Relaxed structures: W(110) on Ta2O5(100) (B-type pentoxide structure)

The metal film is strained to fit the substrate, and the learned potential PET-MAD placed it. DFT then relaxed the substrate's upper half and the film's two nearest planes, with the rest of the film rigid.

The substrate's slab alone (60 O and 24 Ta atoms), relaxed in r2SCAN+rVV10:
84
Lattice="0 5.5122 0 -14.5372 0 0 0 0 30.9688" pbc="T T F"
O -14.391 0.429 5.5
O -9.545 0.429 5.5
O -4.699 0.429 5.5
O -9.835 3.185 5.5
O -4.989 3.185 5.5
O -0.143 3.185 5.5
O -11.979 0.17 6.339
O -7.133 0.17 6.339
O -2.287 0.17 6.339
Ta -10.769 1.677 6.302
Ta -5.923 1.677 6.302
Ta -1.078 1.677 6.302
O -12.247 2.927 6.341
O -7.401 2.927 6.341
O -2.555 2.927 6.341
Ta -13.458 4.433 6.303
Ta -8.612 4.433 6.303
Ta -3.766 4.433 6.303
O -10.179 1.773 8.095
O -5.333 1.773 8.095
O -0.487 1.773 8.095
O -14.05 4.529 8.094
O -9.205 4.529 8.094
O -4.359 4.529 8.094
O -12.393 0.889 9.439
O -7.547 0.889 9.439
O -2.701 0.889 9.439
O -11.836 3.645 9.439
O -6.991 3.645 9.439
O -2.145 3.645 9.439
Ta -10.888 2.117 9.828
Ta -6.042 2.117 9.828
Ta -1.196 2.117 9.828
Ta -13.341 4.873 9.827
Ta -8.495 4.873 9.827
Ta -3.649 4.873 9.827
O -10.042 0.32 10.637
O -5.196 0.32 10.637
O -0.35 0.32 10.637
O -14.187 3.076 10.637
O -9.341 3.076 10.637
O -4.495 3.076 10.637
O -11.765 2.018 11.745
O -12.464 4.773 11.745
O -6.921 2.009 11.751
O -2.075 2.009 11.751
O -7.617 4.766 11.751
O -2.771 4.765 11.751
Ta -10.92 0.219 12.559
Ta -6.071 0.214 12.557
Ta -1.224 0.217 12.56
Ta -13.309 2.975 12.559
Ta -8.467 2.973 12.559
Ta -3.621 2.971 12.558
O -14.253 1.444 12.942
O -9.412 1.442 12.946
O -4.572 1.441 12.943
O -9.976 4.2 12.943
O -5.12 4.197 12.944
O -0.279 4.197 12.945
O -6.766 0.509 14.304
O -1.917 0.524 14.302
O -11.637 0.628 14.279
O -7.772 3.285 14.3
O -2.925 3.261 14.306
O -12.596 3.383 14.281
O -0.113 2.163 15.804
O -9.564 4.944 15.8
Ta -6.197 0.536 16.102
Ta -11.02 0.645 16.068
Ta -1.325 0.647 16.098
O -4.762 1.777 16.096
Ta -3.499 3.293 16.103
Ta -13.207 3.395 16.071
Ta -8.367 3.409 16.093
O -4.935 4.531 16.073
O -9.811 2.179 16.281
O -14.427 4.913 16.3
O -7.273 1.956 16.784
O -2.431 4.709 16.79
O -12.293 1.945 16.864
O -11.929 4.7 16.852
O -2.381 1.953 17.007
O -7.306 4.711 17.016

The substrate's slab alone (60 O and 24 Ta atoms), relaxed in r2SCAN+rVV10:
84
Lattice="0 5.5122 0 -14.5372 0 0 0 0 30.9688" pbc="T T F"
O -14.391 0.429 5.5
O -9.545 0.429 5.5
O -4.699 0.429 5.5
O -9.835 3.185 5.5
O -4.989 3.185 5.5
O -0.143 3.185 5.5
O -11.979 0.17 6.339
O -7.133 0.17 6.339
O -2.287 0.17 6.339
Ta -10.769 1.677 6.302
Ta -5.923 1.677 6.302
Ta -1.078 1.677 6.302
O -12.247 2.927 6.341
O -7.401 2.927 6.341
O -2.555 2.927 6.341
Ta -13.458 4.433 6.303
Ta -8.612 4.433 6.303
Ta -3.766 4.433 6.303
O -10.179 1.773 8.095
O -5.333 1.773 8.095
O -0.487 1.773 8.095
O -14.05 4.529 8.094
O -9.205 4.529 8.094
O -4.359 4.529 8.094
O -12.393 0.889 9.439
O -7.547 0.889 9.439
O -2.701 0.889 9.439
O -11.836 3.645 9.439
O -6.991 3.645 9.439
O -2.145 3.645 9.439
Ta -10.888 2.117 9.828
Ta -6.042 2.117 9.828
Ta -1.196 2.117 9.828
Ta -13.341 4.873 9.827
Ta -8.495 4.873 9.827
Ta -3.649 4.873 9.827
O -10.042 0.32 10.637
O -5.196 0.32 10.637
O -0.35 0.32 10.637
O -14.187 3.076 10.637
O -9.341 3.076 10.637
O -4.495 3.076 10.637
O -11.764 2.011 11.747
O -6.918 2.011 11.747
O -2.073 2.011 11.747
O -12.464 4.767 11.747
O -7.619 4.767 11.747
O -2.773 4.767 11.747
Ta -10.918 0.215 12.556
Ta -6.072 0.215 12.556
Ta -1.227 0.215 12.556
Ta -13.311 2.971 12.556
Ta -8.465 2.971 12.556
Ta -3.619 2.971 12.556
O -14.26 1.443 12.945
O -9.414 1.443 12.945
O -4.568 1.443 12.945
O -9.969 4.199 12.945
O -5.123 4.199 12.945
O -0.277 4.199 12.945
O -11.628 0.555 14.289
O -6.782 0.555 14.289
O -1.936 0.555 14.289
O -12.601 3.311 14.289
O -7.755 3.311 14.289
O -2.909 3.311 14.289
O -9.824 2.155 16.042
O -4.978 2.155 16.042
O -0.132 2.155 16.042
O -14.402 4.912 16.042
O -9.556 4.912 16.042
O -4.71 4.912 16.042
Ta -11.035 0.65 16.079
Ta -6.189 0.65 16.079
Ta -1.344 0.65 16.079
Ta -13.192 3.406 16.079
Ta -8.346 3.406 16.079
Ta -3.5 3.406 16.079
O -12.258 1.897 16.882
O -7.412 1.897 16.882
O -2.566 1.897 16.882
O -11.968 4.653 16.882
O -7.122 4.653 16.882
O -2.276 4.653 16.882

The strained film alone (44 W atoms), relaxed in r2SCAN+rVV10:
44
Lattice="0 5.5122 0 -14.5372 0 0 0 0 30.9688" pbc="T T F"
W -6.152 0.271 19.258
W -3.509 0.772 19.258
W -0.866 1.274 19.258
W -12.76 1.775 19.258
W -10.117 2.276 19.258
W -7.473 2.777 19.258
W -4.83 3.278 19.258
W -2.187 3.779 19.258
W -14.081 4.28 19.258
W -11.438 4.781 19.258
W -8.795 5.282 19.258
W -13.42 0.272 21.383
W -10.777 0.774 21.383
W -8.134 1.275 21.383
W -5.49 1.776 21.383
W -2.847 2.277 21.383
W -0.204 2.778 21.383
W -12.098 3.279 21.383
W -9.455 3.78 21.383
W -6.812 4.281 21.383
W -4.169 4.782 21.383
W -1.526 5.284 21.383
W -6.152 0.271 23.594
W -3.509 0.772 23.594
W -0.866 1.273 23.594
W -12.76 1.774 23.594
W -10.117 2.275 23.594
W -7.474 2.777 23.594
W -4.83 3.278 23.594
W -2.187 3.779 23.594
W -14.081 4.28 23.594
W -11.438 4.781 23.594
W -8.795 5.282 23.594
W -13.421 0.271 25.829
W -10.777 0.772 25.829
W -8.134 1.273 25.829
W -5.491 1.774 25.829
W -2.848 2.276 25.829
W -0.205 2.777 25.829
W -12.099 3.278 25.829
W -9.456 3.779 25.829
W -6.813 4.28 25.829
W -4.17 4.781 25.829
W -1.526 5.282 25.829
